Relaxed structures from a DFT study of gaseous Ga(SiCl3)Cl2; name: dichloro(trichlorosilyl)gallium

They can include metastable forms and fragments. An ion may have rearranged or come apart. Learned potentials proposed many of the starting structures.

The neutral form of Ga(SiCl3)Cl2 (5 Cl, 1 Ga and 1 Si atoms, singlet), relaxed in ωB97X-D3(BJ):
7
pbc="F F F"
Ga 0.771 -0.361 -1.02
Cl 0.427 1.52 2.019
Si -0.611 0.264 0.802
Cl -2.262 1.225 0.111
Cl -1.186 -1.364 1.867
Cl 1.283 1.031 -2.542
Cl 1.577 -2.314 -1.238

The cation of Ga(SiCl3)Cl2 (5 Cl, 1 Ga and 1 Si atoms, charge +1, doublet), relaxed in ωB97X-D3(BJ):
7
pbc="F F F"
Ga 0.507 0.85 1.098
Cl 1.025 -2.074 -1.153
Si -0.393 -0.743 -0.801
Cl -2.133 -1.439 -0.169
Cl -0.462 0.824 -2.037
Cl 2.572 0.896 0.992
Cl -1.116 1.685 2.07

The anion of Ga(SiCl3)Cl2 (5 Cl, 1 Ga and 1 Si atoms, charge -1, doublet), relaxed in ωB97X-D3(BJ):
7
pbc="F F F"
Ga 0.352 -0.68 -1.421
Cl 0.604 1.242 1.985
Si -0.595 0.189 0.647
Cl -2.196 1.473 0.293
Cl -1.424 -1.324 1.814
Cl 1.195 1.09 -2.508
Cl 2.065 -1.99 -0.81
